Relaxed crystal structures

AgGa2As (P4/mmm), relaxed in r2SCAN+rVV10:
{"group": "P4/mmm", "cell": {"a": 5.203, "c": 2.686}, "sites": [["Ag", "1a", 0, 0, 0], ["Ga", "2e", 0, 0.5, 0.5], ["As", "1d", 0.5, 0.5, 0.5]]}

AgGa2As (Pmm2), relaxed in r2SCAN+rVV10:
{"group": "Pmm2", "cell": {"a": 3.989, "b": 4.022, "c": 19.938}, "sites": [["Ga", "1a", 0, 0, 0], ["As", "1b", 0, 0.5, 0.0741], ["Ga", "1d", 0.5, 0.5, 0.1458], ["As", "1c", 0.5, 0, 0.2162], ["Ga", "1a", 0, 0, 0.287], ["As", "1b", 0, 0.5, 0.3577], ["Ga", "1d", 0.5, 0.5, 0.4286], ["As", "1c", 0.5, 0, 0.5026], ["Ga", "1a", 0, 0, 0.5863], ["Ag", "1d", 0.5, 0.5, 0.6059], ["Ag", "1b", 0, 0.5, 0.7015], ["Ga", "1c", 0.5, 0, 0.7049], ["Ga", "1a", 0, 0, 0.8033], ["Ag", "1d", 0.5, 0.5, 0.8088], ["Ag", "1b", 0, 0.5, 0.905], ["Ga", "1c", 0.5, 0, 0.9119]]}

AgGa2As (C2), relaxed in r2SCAN+rVV10:
{"group": "C2", "cell": {"a": 3.996, "b": 200.089, "c": 3.999, "beta": 90.43}, "sites": [["Ag", "2a", 0, 0, 0], ["Ag", "2a", 0, 0.0207, 0], ["Ag", "2a", 0, 0.0414, 0], ["Ag", "2a", 0, 0.0622, 0], ["Ag", "2a", 0, 0.1042, 0], ["Ag", "2a", 0, 0.4893, 0], ["Ag", "2a", 0, 0.5311, 0], ["Ag", "2a", 0, 0.5518, 0], ["Ag", "2a", 0, 0.5725, 0], ["Ag", "2a", 0, 0.5933, 0], ["Ag", "2b", 0, 0.0103, 0.5], ["Ag", "2b", 0, 0.0519, 0.5], ["Ag", "2b", 0, 0.0726, 0.5], ["Ag", "2b", 0, 0.0931, 0.5], ["Ag", "2b", 0, 0.5001, 0.5], ["Ag", "2b", 0, 0.5207, 0.5], ["Ag", "2b", 0, 0.5413, 0.5], ["Ag", "2b", 0, 0.5829, 0.5], ["Ag", "2b", 0, 0.6035, 0.5], ["Ag", "2b", 0, 0.9895, 0.5], ["Ga", "2a", 0, 0.083, 0], ["Ga", "2a", 0, 0.4449, 0], ["Ga", "2a", 0, 0.4689, 0], ["Ga", "2a", 0, 0.5103, 0], ["Ga", "2a", 0, 0.613, 0], ["Ga", "2a", 0, 0.6416, 0], ["Ga", "2a", 0, 0.6698, 0], ["Ga", "2a", 0, 0.698, 0], ["Ga", "2a", 0, 0.7261, 0], ["Ga", "2a", 0, 0.7543, 0], ["Ga", "2a", 0, 0.7825, 0], ["Ga", "2a", 0, 0.8107, 0], ["Ga", "2a", 0, 0.8389, 0], ["Ga", "2a", 0, 0.8671, 0], ["Ga", "2a", 0, 0.8954, 0], ["Ga", "2a", 0, 0.9115, 0], ["Ga", "2a", 0, 0.9348, 0], ["Ga", "2a", 0, 0.9791, 0], ["Ga", "2b", 0, 0.031, 0.5], ["Ga", "2b", 0, 0.1275, 0.5], ["Ga", "2b", 0, 0.1557, 0.5], ["Ga", "2b", 0, 0.1839, 0.5], ["Ga", "2b", 0, 0.212, 0.5], ["Ga", "2b", 0, 0.2402, 0.5], ["Ga", "2b", 0, 0.2684, 0.5], ["Ga", "2b", 0, 0.2966, 0.5], ["Ga", "2b", 0, 0.3248, 0.5], ["Ga", "2b", 0, 0.353, 0.5], ["Ga", "2b", 0, 0.3812, 0.5], ["Ga", "2b", 0, 0.4115, 0.5], ["Ga", "2b", 0, 0.4348, 0.5], ["Ga", "2b", 0, 0.4791, 0.5], ["Ga", "2b", 0, 0.5622, 0.5], ["Ga", "2b", 0, 0.903, 0.5], ["Ga", "2b", 0, 0.9451, 0.5], ["Ga", "2b", 0, 0.9688, 0.5], ["Ga", "4c", 0.2463, 0.4231, 0.2499], ["Ga", "4c", 0.2497, 0.4569, 0.7521], ["As", "2a", 0, 0.1345, 0], ["As", "2a", 0, 0.1627, 0], ["As", "2a", 0, 0.1909, 0], ["As", "2a", 0, 0.2191, 0], ["As", "2a", 0, 0.2473, 0], ["As", "2a", 0, 0.2755, 0], ["As", "2a", 0, 0.3037, 0], ["As", "2a", 0, 0.3318, 0], ["As", "2a", 0, 0.36, 0], ["As", "2a", 0, 0.3883, 0], ["As", "2b", 0, 0.6204, 0.5], ["As", "2b", 0, 0.6486, 0.5], ["As", "2b", 0, 0.6768, 0.5], ["As", "2b", 0, 0.705, 0.5], ["As", "2b", 0, 0.7332, 0.5], ["As", "2b", 0, 0.7614, 0.5], ["As", "2b", 0, 0.7896, 0.5], ["As", "2b", 0, 0.8178, 0.5], ["As", "2b", 0, 0.8459, 0.5], ["As", "2b", 0, 0.8741, 0.5]]}

AgGa2As (Pm), relaxed in r2SCAN+rVV10:
{"group": "Pm", "cell": {"a": 5.751, "b": 3.969, "c": 69.592, "beta": 91.14}, "sites": [["Ga", "1a", 0, 0, 0], ["As", "1b", 0.2679, 0.5, 0.0029], ["Ga", "1b", 0.535, 0.5, 0.0308], ["As", "1a", 0.7804, 0, 0.0301], ["Ga", "1a", 0.0379, 0, 0.0586], ["As", "1b", 0.2867, 0.5, 0.0589], ["Ga", "1b", 0.5443, 0.5, 0.0874], ["As", "1a", 0.7941, 0, 0.0872], ["Ga", "1a", 0.0506, 0, 0.1158], ["As", "1b", 0.3007, 0.5, 0.1159], ["Ga", "1b", 0.5576, 0.5, 0.1444], ["As", "1a", 0.8076, 0, 0.1443], ["Ga", "1a", 0.0644, 0, 0.1729], ["As", "1b", 0.3145, 0.5, 0.1729], ["Ga", "1b", 0.5713, 0.5, 0.2014], ["As", "1a", 0.8213, 0, 0.2014], ["Ga", "1a", 0.0782, 0, 0.23], ["As", "1b", 0.3282, 0.5, 0.23], ["Ga", "1b", 0.5851, 0.5, 0.2585], ["As", "1a", 0.8351, 0, 0.2585], ["Ga", "1a", 0.092, 0, 0.287], ["As", "1b", 0.342, 0.5, 0.287], ["Ga", "1b", 0.5989, 0.5, 0.3156], ["As", "1a", 0.8489, 0, 0.3156], ["Ga", "1a", 0.1058, 0, 0.3441], ["As", "1b", 0.3558, 0.5, 0.3441], ["Ga", "1b", 0.6127, 0.5, 0.3727], ["As", "1a", 0.8627, 0, 0.3726], ["Ga", "1a", 0.1197, 0, 0.4011], ["As", "1b", 0.3697, 0.5, 0.4012], ["Ga", "1b", 0.6265, 0.5, 0.4298], ["As", "1a", 0.8765, 0, 0.4297], ["Ga", "1a", 0.1338, 0, 0.4581], ["As", "1b", 0.3838, 0.5, 0.4584], ["Ga", "1b", 0.6414, 0.5, 0.487], ["As", "1a", 0.8901, 0, 0.4866], ["Ga", "1a", 0.1519, 0, 0.5147], ["As", "1b", 0.3977, 0.5, 0.5155], ["Ga", "1b", 0.6324, 0.5, 0.5455], ["As", "1a", 0.8984, 0, 0.5426], ["Ga", "1a", 1.0373, 0, 0.5765], ["Ga", "1a", 0.4955, 0, 0.5717], ["Ga", "1b", 0.2507, 0.5, 0.5965], ["Ga", "1b", 0.7354, 0.5, 0.5926], ["Ga", "1a", 0.5117, 0, 0.6162], ["Ga", "1a", 0.9902, 0, 0.6168], ["Ga", "1b", 0.2468, 0.5, 0.6377], ["Ga", "1b", 0.7425, 0.5, 0.6378], ["Ag", "1a", 0.5003, 0, 0.6576], ["Ag", "1a", 1.0024, 0, 0.6571], ["Ag", "1b", 0.2593, 0.5, 0.6794], ["Ag", "1b", 0.7563, 0.5, 0.6792], ["Ga", "1a", 0.5112, 0, 0.6994], ["Ag", "1a", 1.0128, 0, 0.6997], ["Ag", "1b", 0.2657, 0.5, 0.7208], ["Ag", "1b", 0.767, 0.5, 0.7204], ["Ag", "1a", 0.5241, 0, 0.7413], ["Ga", "1a", 1.0259, 0, 0.7421], ["Ag", "1b", 0.2812, 0.5, 0.7623], ["Ag", "1b", 0.7833, 0.5, 0.7617], ["Ag", "1a", 0.5373, 0, 0.7838], ["Ag", "1a", 1.0394, 0, 0.7834], ["Ga", "1b", 0.295, 0.5, 0.8036], ["Ag", "1b", 0.7962, 0.5, 0.8042], ["Ag", "1a", 0.5522, 0, 0.8251], ["Ag", "1a", 1.0532, 0, 0.8248], ["Ag", "1b", 0.3061, 0.5, 0.8459], ["Ga", "1b", 0.8067, 0.5, 0.8462], ["Ag", "1a", 0.5625, 0, 0.8663], ["Ag", "1a", 1.0591, 0, 0.8663], ["Ag", "1b", 0.3161, 0.5, 0.8885], ["Ag", "1b", 0.8143, 0.5, 0.888], ["Ga", "1a", 0.5709, 0, 0.9079], ["Ga", "1a", 1.066, 0, 0.9078], ["Ga", "1b", 0.3217, 0.5, 0.9287], ["Ga", "1b", 0.8434, 0.5, 0.9293], ["Ga", "1a", 0.0794, 0, 0.9529], ["Ga", "1a", 0.5938, 0, 0.949], ["Ga", "1b", 0.3883, 0.5, 0.969], ["Ga", "1b", 0.8492, 0.5, 0.9739]]}

AgGa2As (I4/mcm), relaxed in r2SCAN+rVV10:
{"group": "I4/mcm", "cell": {"a": 7.236, "c": 5.58}, "sites": [["Ag", "4a", 0, 0, 0.25], ["As", "4b", 0, 0.5, 0.25], ["Ga", "8h", 0.2265, 0.7265, 0]]}

AgGa2As (P1), relaxed in r2SCAN+rVV10:
{"group": "P1", "cell": {"a": 3.999, "b": 4.003, "c": 99.95, "alpha": 89.47, "beta": 90.5, "gamma": 90.16}, "sites": [["Ga", "1a", 0, 0, 0], ["As", "1a", 0.0036, 0.4964, 0.0146], ["Ga", "1a", 0.5068, 0.4927, 0.0288], ["As", "1a", 0.5099, -0.0105, 0.0429], ["Ga", "1a", 0.0129, -0.0138, 0.0571], ["As", "1a", 0.016, 0.483, 0.0711], ["Ga", "1a", 0.5191, 0.4797, 0.0853], ["As", "1a", 0.5222, -0.0235, 0.0993], ["Ga", "1a", 0.0253, -0.0268, 0.1135], ["As", "1a", 0.0284, 0.47, 0.1275], ["Ga", "1a", 0.5315, 0.4667, 0.1416], ["As", "1a", 0.5345, -0.0365, 0.1557], ["Ga", "1a", 0.0376, -0.0398, 0.1698], ["As", "1a", 0.0407, 0.457, 0.1839], ["Ga", "1a", 0.5438, 0.4537, 0.198], ["As", "1a", 0.5469, -0.0495, 0.2121], ["Ga", "1a", 0.0499, -0.0528, 0.2262], ["As", "1a", 0.053, 0.444, 0.2403], ["Ga", "1a", 0.5561, 0.4407, 0.2544], ["As", "1a", 0.5592, -0.0625, 0.2685], ["Ga", "1a", 0.0623, -0.0658, 0.2826], ["As", "1a", 0.0653, 0.431, 0.2967], ["Ga", "1a", 0.5684, 0.4277, 0.3108], ["As", "1a", 0.5715, -0.0755, 0.3249], ["Ga", "1a", 0.0746, -0.0788, 0.339], ["As", "1a", 0.0777, 0.418, 0.3531], ["Ga", "1a", 0.5807, 0.4147, 0.3672], ["As", "1a", 0.5838, -0.0885, 0.3813], ["Ga", "1a", 0.0869, -0.0918, 0.3954], ["As", "1a", 0.09, 0.405, 0.4095], ["Ga", "1a", 0.5931, 0.4017, 0.4236], ["As", "1a", 0.5961, -0.1015, 0.4376], ["Ga", "1a", 0.0992, -0.1048, 0.4517], ["As", "1a", 0.1023, 0.392, 0.4658], ["Ga", "1a", 0.6054, 0.3888, 0.4799], ["As", "1a", 0.6085, -0.1145, 0.494], ["Ga", "1a", 0.1115, -0.1177, 0.5081], ["As", "1a", 0.1147, 0.3791, 0.5222], ["Ga", "1a", 0.6177, 0.3758, 0.5363], ["As", "1a", 0.6209, -0.1275, 0.5505], ["Ga", "1a", 0.124, -0.13, 0.5647], ["Ga", "1a", 0.1281, 0.3663, 0.58], ["Ga", "1a", 0.1365, -0.1368, 0.5968], ["Ga", "1a", 0.6331, 0.3637, 0.5969], ["Ga", "1a", 0.387, 0.1089, 0.6197], ["Ga", "1a", 0.8899, 0.614, 0.6196], ["Ga", "1a", 0.145, 0.3592, 0.6423], ["Ga", "1a", 0.6448, 0.8569, 0.642], ["Ga", "1a", -0.0935, 0.0952, 0.6654], ["Ga", "1a", 0.4089, 0.5978, 0.6655], ["Ga", "1a", 0.6656, 0.3382, 0.6892], ["Ga", "1a", 0.1655, 0.839, 0.6892], ["Ga", "1a", 0.1851, 0.3216, 0.7102], ["Ga", "1a", 0.6837, 0.821, 0.7101], ["Ga", "1a", -0.0606, 0.5663, 0.7333], ["Ga", "1a", 0.4398, 0.0631, 0.7333], ["Ag", "1a", -0.056, 0.0615, 0.7531], ["Ag", "1a", 0.4441, 0.5609, 0.7534], ["Ag", "1a", -0.051, 0.5565, 0.7745], ["Ag", "1a", 0.4489, 0.0567, 0.7745], ["Ga", "1a", -0.0457, 0.0515, 0.7951], ["Ag", "1a", 0.4539, 0.5523, 0.7951], ["Ag", "1a", -0.0414, 0.5476, 0.8158], ["Ag", "1a", 0.4586, 0.0476, 0.8157], ["Ag", "1a", -0.0367, 0.043, 0.8364], ["Ga", "1a", 0.4632, 0.5426, 0.8363], ["Ag", "1a", -0.0322, 0.538, 0.8568], ["Ag", "1a", 0.4679, 0.0378, 0.857], ["Ag", "1a", -0.0274, 0.0327, 0.8779], ["Ag", "1a", 0.4726, 0.5327, 0.8781], ["Ga", "1a", -0.0226, 0.5273, 0.8986], ["Ag", "1a", 0.4773, 0.0277, 0.8984], ["Ag", "1a", -0.018, 0.0223, 0.919], ["Ag", "1a", 0.4821, 0.5224, 0.9192], ["Ag", "1a", -0.0133, 0.5172, 0.9397], ["Ga", "1a", 0.4867, 0.0169, 0.9398], ["Ag", "1a", -0.0088, 0.0117, 0.9604], ["Ag", "1a", 0.4911, 0.5115, 0.9601], ["Ag", "1a", -0.0043, 0.5062, 0.9808], ["Ag", "1a", 0.4961, 0.0058, 0.9824]]}

AgGa2As (P3), relaxed in r2SCAN+rVV10:
{"group": "P3", "cell": {"a": 7.839, "c": 29.919}, "sites": [["Ga", "1a", 0, 0, 0], ["Ga", "3d", 0.6415, -0.0013, -0.0064], ["As", "1a", 0, 0, 0.0808], ["As", "3d", 0.5124, 0, 0.0706], ["Ga", "1b", "1/3", "2/3", 0.1003], ["Ga", "3d", 0.8224, 0.6585, 0.1032], ["As", "1b", "1/3", "2/3", 0.1825], ["As", "3d", 0.8262, 0.6628, 0.1848], ["Ga", "1c", "2/3", "1/3", 0.2148], ["Ga", "3d", 0.1711, 0.3343, 0.2118], ["As", "1c", "2/3", "1/3", 0.2957], ["As", "3d", 0.1666, 0.3332, 0.2935], ["Ga", "1a", 0, 0, 0.3223], ["Ga", "3d", 0.4995, -0.0023, 0.3224], ["As", "1a", 0, 0, 0.4042], ["As", "3d", 0.5045, -0.0021, 0.4038], ["Ga", "1b", "1/3", "2/3", 0.4336], ["Ga", "3d", 0.8255, 0.6645, 0.4319], ["As", "1b", "1/3", "2/3", 0.5158], ["As", "3d", 0.8123, 0.6616, 0.5139], ["Ga", "1a", 0, 0, 0.5382], ["Ga", "3d", 0.5209, -0.0009, 0.5451], ["Ga", "1a", 0, 0, 0.6195], ["Ga", "3d", 0.6327, -0.0073, 0.6239], ["Ga", "3d", 0.3013, 0.0007, 0.6603], ["Ag", "1b", "1/3", "2/3", 0.669], ["Ag", "1c", "2/3", "1/3", 0.6628], ["Ga", "1a", 0, 0, 0.7116], ["Ag", "3d", 0.6318, 0.0079, 0.7161], ["Ag", "3d", 0.2981, -0.0023, 0.7582], ["Ga", "1b", "1/3", "2/3", 0.7667], ["Ga", "1c", "2/3", "1/3", 0.7671], ["Ga", "1a", 0, 0, 0.8068], ["Ag", "3d", 0.6342, -0.0013, 0.8089], ["Ag", "3d", 0.3016, -0.0003, 0.8559], ["Ga", "1b", "1/3", "2/3", 0.8589], ["Ga", "1c", "2/3", "1/3", 0.8586], ["Ga", "1a", 0, 0, 0.901], ["Ag", "3d", 0.633, 0.0014, 0.9023], ["Ag", "3d", 0.3035, 0.0005, 0.9545], ["Ga", "1b", "1/3", "2/3", 0.9545], ["Ga", "1c", "2/3", "1/3", 0.9554]]}

AgGa2As (Cmc21), relaxed in r2SCAN+rVV10:
{"group": "Cmc2_1", "cell": {"a": 3.971, "b": 85.554, "c": 5.707}, "sites": [["Ag", "4a", 0, 0.0003, 0], ["Ag", "4a", 0, 0.0343, 0.4984], ["Ag", "4a", 0, 0.0351, 0.0025], ["Ag", "4a", 0, 0.4465, 0.7657], ["Ag", "4a", 0, 0.4825, 0.7484], ["Ag", "4a", 0, 0.4829, 0.2507], ["Ga", "4a", 0, 0.0662, 0.9221], ["Ga", "4a", 0, 0.0774, 0.3488], ["Ga", "4a", 0, 0.0962, 0.9688], ["Ga", "4a", 0, 0.1215, 0.7535], ["Ga", "4a", 0, 0.1684, 0.7502], ["Ga", "4a", 0, 0.215, 0.7506], ["Ga", "4a", 0, 0.2616, 0.7505], ["Ga", "4a", 0, 0.3081, 0.7504], ["Ga", "4a", 0, 0.3544, 0.7488], ["Ga", "4a", 0, 0.4015, 0.7739], ["Ga", "4a", 0, 0.4196, 0.1624], ["Ga", "4a", 0, 0.4504, 0.2425], ["As", "4a", 0, 0.1451, 0.0001], ["As", "4a", 0, 0.1917, 0.0001], ["As", "4a", 0, 0.2383, 0.0002], ["As", "4a", 0, 0.2848, 0.0003], ["As", "4a", 0, 0.3313, 0.0004], ["As", "4a", 0, 0.3773, 0.0022]]}
